Relaxed crystal structures

BaSnF4 (P4/nmm), relaxed in optB86b-vdW:
{"group": "P4/nmm", "origin": 2, "cell": {"a": 4.377, "c": 10.762}, "sites": [["Ba", "2c", 0.25, 0.25, 0.1347], ["Sn", "2c", 0.25, 0.25, 0.6212], ["F", "2a", 0.75, 0.25, 0], ["F", "2c", 0.25, 0.25, 0.8156], ["F", "4f", 0.75, 0.25, 0.3186]]}

PbSnF4 (P4/nmm), relaxed in optB86b-vdW:
{"group": "P4/nmm", "origin": 2, "cell": {"a": 4.35, "c": 10.258}, "sites": [["Pb", "2c", 0.25, 0.25, 0.1231], ["Sn", "2c", 0.25, 0.25, 0.628], ["F", "2a", 0.75, 0.25, 0], ["F", "2c", 0.25, 0.25, 0.8328], ["F", "4f", 0.75, 0.25, 0.3087]]}

PbPdF4 (I4/mcm), relaxed in optB86b-vdW:
{"group": "I4/mcm", "cell": {"a": 5.929, "c": 10.785}, "sites": [["Pb", "4a", 0, 0, 0.25], ["Pd", "4d", 0, 0.5, 0], ["F", "16l", 0.1686, 0.6686, 0.1305]]}

PbHgF4 (Pmc21), relaxed in optB86b-vdW:
{"group": "Pmc2_1", "cell": {"a": 3.764, "b": 7.402, "c": 6.271}, "sites": [["Hg", "2a", 0, 0.8601, 0.253], ["Pb", "2b", 0.5, 0.6448, 0.7372], ["F", "2a", 0, 0.8418, 0.8504], ["F", "2b", 0.5, 0.6996, 0.1354], ["F", "2a", 0, 0.5823, 0.4616], ["F", "2b", 0.5, 0.9058, 0.5087]]}

TlBiF4 (Pmc21), relaxed in optB86b-vdW:
{"group": "Pmc2_1", "cell": {"a": 3.815, "b": 8.128, "c": 6.516}, "sites": [["Bi", "2a", 0, 0.8664, 0.253], ["Tl", "2b", 0.5, 0.629, 0.7416], ["F", "2a", 0, 0.8544, 0.8826], ["F", "2b", 0.5, 0.7296, 0.1453], ["F", "2a", 0, 0.6396, 0.4295], ["F", "2b", 0.5, 0.9123, 0.4868]]}

TlLuF4 (Pmc21), relaxed in optB86b-vdW:
{"group": "Pmc2_1", "cell": {"a": 3.678, "b": 8.254, "c": 6.157}, "sites": [["Lu", "2a", 0, 0.8633, 0.253], ["Tl", "2b", 0.5, 0.621, 0.7303], ["F", "2a", 0, 0.8935, 0.8875], ["F", "2b", 0.5, 0.7508, 0.1272], ["F", "2a", 0, 0.635, 0.4142], ["F", "2b", 0.5, 0.8967, 0.4846]]}

HgCdF4 (Pmc21), relaxed in optB86b-vdW:
{"group": "Pmc2_1", "cell": {"a": 3.638, "b": 7.081, "c": 5.931}, "sites": [["Cd", "2a", 0, 0.8558, 0.253], ["Hg", "2b", 0.5, 0.6403, 0.7408], ["F", "2a", 0, 0.8383, 0.8594], ["F", "2b", 0.5, 0.6783, 0.1385], ["F", "2a", 0, 0.5841, 0.4718], ["F", "2b", 0.5, 0.9102, 0.5056]]}

PbHgF4 (P21/m), relaxed in LDA:
{"group": "P2_1/m", "cell": {"a": 6.166, "b": 3.74, "c": 7.172, "beta": 94.62}, "sites": [["Hg", "2e", 0.26, 0.25, 0.0963], ["Pb", "2e", 0.7526, 0.25, 0.3826], ["F", "2e", 0.8696, 0.25, 0.0612], ["F", "2e", 0.4665, 0.25, 0.8407], ["F", "2e", 0.3375, 0.25, 0.4], ["F", "2e", 0.9994, 0.25, 0.6569]]}
